Relaxed structures from a DFT study of one Re atom on free-standing monolayer h-BN with a single N vacancy

They can include metastable forms and reference structures, such as a clean host or a free molecule. Learned potentials proposed many of the starting structures, and made any amorphous part.

A slab (B36N35Re), relaxed in r2SCAN+rVV10:
72
Lattice="14.9964 0 0 -7.4982 12.9873 0 0 0 14" pbc="T T F"
Re 7.478 12.975 5.927
B 1.334 0.766 7.258
B 13.625 0.77 7.254
B 7.483 11.418 7.262
N 1.242 2.175 7.622
N 13.717 2.176 7.628
N 6.219 10.794 7.633
N 8.743 10.793 7.643
N -4.993 12.976 7.639
N 4.957 12.977 7.634
B -0.018 2.883 7.699
B -5.011 11.531 7.719
B 4.975 11.531 7.71
B 3.739 0.711 7.847
B 11.222 0.711 7.849
B 2.485 2.883 7.83
B 12.476 2.883 7.843
B 6.227 9.364 7.841
N 3.734 2.156 7.876
N 11.226 2.156 7.888
N -0.018 4.317 7.894
N 7.48 8.645 7.884
B 8.734 9.364 7.852
N -3.769 10.814 7.921
N 3.733 10.814 7.91
B 6.231 0.712 8.034
B 8.73 0.712 8.037
N 6.23 2.155 8.032
N 8.73 2.155 8.039
B 4.98 2.876 7.983
B 7.48 2.876 8.049
B 9.98 2.876 7.996
N 2.482 4.321 7.951
N 4.981 4.319 8.016
N 9.98 4.319 8.036
N 12.479 4.321 7.971
B -1.266 5.04 7.971
B 1.231 5.04 7.96
B 3.731 5.041 8.007
B 6.23 5.041 8.037
B 8.73 5.041 8.049
B 11.23 5.041 8.03
N -1.267 6.483 8.042
N 1.231 6.483 8.03
N 3.731 6.484 8.032
N 6.231 6.484 8.021
N 8.73 6.484 8.034
B 2.481 7.206 8.038
B 4.981 7.205 8.013
B 7.48 7.206 7.988
B 9.98 7.205 8.033
N 2.482 8.649 8.038
N 4.98 8.647 7.963
N 9.981 8.648 7.982
B -3.767 9.371 7.99
B 3.732 9.372 7.973
B -2.519 11.534 7.991
B 2.483 11.534 7.985
N -2.516 12.977 7.981
N 2.48 12.977 7.982
N 7.48 4.319 8.05
N 11.23 6.484 8.057
B -2.517 7.205 8.057
B -0.018 7.205 8.051
N -2.518 8.649 8.055
N -0.018 8.648 8.073
B -1.268 9.37 8.066
B 1.232 9.37 8.058
N -1.269 10.813 8.059
N 1.233 10.813 8.054
B -0.018 11.534 8.065
N -0.018 12.977 8.064

A slab (B36N35Re, net moment 2 μB), relaxed in r2SCAN+rVV10:
72
Lattice="14.9964 0 0 -7.4982 12.9873 0 0 0 14" pbc="T T F"
B -0.657 1.399 5.757
N -1.17 2.196 6.974
Re 14.004 0.066 7.107
B 1.124 0.736 7.318
B 12.512 2.854 7.297
N 2.421 0.005 7.428
B 0.052 2.942 7.37
N 12.508 4.299 7.379
B 3.693 0.716 7.51
N 1.251 2.195 7.499
N 10.006 4.302 7.504
N 0.006 4.354 7.51
B 11.253 5.024 7.468
B -1.251 5.052 7.452
N -1.258 6.489 7.526
N 11.249 6.468 7.514
B -2.508 7.207 7.533
B -5.008 11.552 7.545
B 6.22 0.713 7.613
N 8.756 2.15 7.643
N 11.288 2.127 7.557
N 3.739 2.161 7.566
N 6.243 2.156 7.609
B 2.5 2.892 7.584
B 4.992 2.876 7.603
B 7.5 2.87 7.613
B 10.018 2.857 7.565
N 2.501 4.337 7.642
N 4.997 4.322 7.637
N 7.499 4.315 7.594
B 6.248 5.038 7.626
B 8.751 5.029 7.558
B 1.258 5.063 7.615
N 8.745 6.476 7.58
B -0.009 7.212 7.614
B 7.494 7.202 7.631
B 9.999 7.189 7.565
N -2.511 8.65 7.571
N 9.999 8.63 7.605
B -3.759 9.374 7.578
B -1.265 9.376 7.616
N -3.762 10.82 7.553
N -1.27 10.818 7.623
B -2.518 11.543 7.568
N -2.538 12.985 7.561
B 8.73 0.708 7.726
B 3.751 5.049 7.661
N 1.244 6.497 7.655
N 3.747 6.492 7.699
N 6.245 6.485 7.65
B 2.493 7.21 7.706
B 4.996 7.208 7.701
N -0.016 8.652 7.659
N 7.488 8.653 7.667
B 8.757 9.346 7.672
B 1.23 9.372 7.743
B 6.235 9.374 7.721
N -6.216 10.781 7.707
B -0.024 11.538 7.7
B 7.566 11.476 7.683
N -0.024 12.98 7.681
N 2.48 8.646 7.76
N 4.99 8.655 7.754
B 3.724 9.358 7.822
N 1.221 10.814 7.792
N 6.228 10.844 7.836
B 11.24 0.703 7.901
B 2.464 11.533 7.898
N 2.475 12.979 7.872
N 3.7 10.783 7.959
B 4.919 11.514 8.072
N 4.918 12.943 8.243

A slab (B36N35Re, net moment 4 μB), relaxed in r2SCAN+rVV10:
72
Lattice="14.9964 0 0 -7.4982 12.9873 0 0 0 14" pbc="T T F"
Re 7.486 12.98 5.927
B 1.339 0.775 7.258
B 13.634 0.775 7.26
B 7.487 11.421 7.259
N 1.249 2.18 7.633
N 13.725 2.18 7.634
N 6.225 10.797 7.635
N 8.75 10.797 7.633
N -4.987 12.981 7.631
N 4.964 12.981 7.635
B -0.011 2.888 7.71
B -5.004 11.535 7.708
B 4.982 11.535 7.711
B 3.745 0.715 7.842
B 11.229 0.715 7.845
B 2.491 2.887 7.844
B 12.483 2.887 7.845
B 6.233 9.368 7.846
B 8.741 9.368 7.844
N 3.741 2.161 7.882
N 11.233 2.161 7.884
N -0.011 4.322 7.908
N 7.487 8.649 7.884
N -3.762 10.818 7.906
N 3.74 10.818 7.91
B 6.237 0.716 8.025
B 8.737 0.716 8.027
N 6.237 2.159 8.03
N 8.737 2.159 8.031
B 4.987 2.88 7.99
B 7.487 2.88 8.047
B 9.987 2.88 7.991
N 2.489 4.325 7.972
N 4.987 4.323 8.032
N 9.987 4.323 8.032
N 12.486 4.325 7.972
B -1.26 5.044 7.979
B 1.238 5.044 7.979
B 3.738 5.045 8.027
B 6.237 5.045 8.048
B 8.737 5.045 8.048
B 11.236 5.045 8.027
N -1.26 6.487 8.046
N 1.238 6.487 8.047
N 6.237 6.488 8.033
N 8.737 6.488 8.032
B 4.988 7.21 8.028
B 7.487 7.21 7.992
B 9.987 7.21 8.026
N -2.511 8.654 8.045
N 2.489 8.654 8.048
N 4.987 8.652 7.974
N 9.988 8.652 7.971
B -3.761 9.376 7.977
B 3.738 9.376 7.98
N -1.262 10.817 8.045
N 1.24 10.817 8.047
B -2.512 11.538 7.976
B 2.49 11.538 7.979
N -2.509 12.981 7.97
N 2.487 12.981 7.973
N 7.487 4.324 8.054
N 3.738 6.488 8.053
N 11.237 6.488 8.051
B -2.51 7.21 8.053
B -0.011 7.209 8.058
B 2.488 7.21 8.055
N -0.011 8.653 8.073
B -1.261 9.374 8.057
B 1.239 9.375 8.058
B -0.011 11.539 8.053
N -0.011 12.982 8.051

A slab (B36N35Re), relaxed in r2SCAN+rVV10:
72
Lattice="14.9964 0 0 -7.4982 12.9873 0 0 0 14" pbc="T T F"
N 7.488 0 5.946
N 7.488 4.33 5.948
N 11.237 6.494 5.944
B -2.51 7.216 5.941
B -0.011 7.215 5.942
N -2.511 8.66 5.946
N -0.011 8.659 5.927
B -1.261 9.381 5.937
B 1.239 9.381 5.947
N -1.262 10.824 5.947
B -0.011 11.545 5.945
N 4.99 0 6.016
N 9.985 0 6.035
B 6.238 0.722 5.966
B 8.737 0.722 5.975
N 6.238 2.165 5.963
N 8.738 2.165 5.97
B 4.988 2.886 6.004
B 7.488 2.887 5.951
B 9.988 2.886 6.012
N 2.489 4.332 6.028
N 4.988 4.33 5.968
N 9.987 4.33 5.97
N 12.486 4.331 6.029
B -1.259 5.05 6.022
B 1.238 5.05 6.023
B 3.738 5.052 5.975
B 6.238 5.052 5.955
B 8.737 5.051 5.954
B 11.237 5.051 5.973
N -1.26 6.493 5.951
N 1.239 6.493 5.956
N 3.738 6.495 5.954
N 6.238 6.495 5.975
N 8.737 6.495 5.971
B 2.489 7.216 5.952
B 4.988 7.216 5.982
B 7.488 7.217 6.014
B 9.987 7.216 5.971
N 2.49 8.66 5.962
N 4.987 8.658 6.039
N 9.988 8.658 6.023
B -3.76 9.382 6.013
B 3.739 9.382 6.033
N 1.24 10.824 5.959
B -2.512 11.545 6.011
B 2.49 11.544 6.03
B 3.746 0.722 6.145
N 3.741 2.167 6.108
N 11.234 2.167 6.121
N -0.011 4.328 6.093
N 7.488 8.656 6.122
N -3.762 10.825 6.08
N 3.74 10.824 6.103
B 11.229 0.722 6.163
B 2.492 2.893 6.152
B 12.483 2.894 6.16
B 6.234 9.374 6.164
B 8.742 9.374 6.154
B -0.01 2.894 6.292
B -5.003 11.542 6.281
B 4.982 11.542 6.3
N 2.513 0 6.357
N 12.463 0 6.374
N 1.25 2.186 6.364
N 13.725 2.186 6.371
N 6.226 10.804 6.374
N 8.75 10.804 6.363
B 1.342 0.78 6.737
B 13.635 0.781 6.746
B 7.49 11.429 6.742
Re 14.991 0.002 8.073
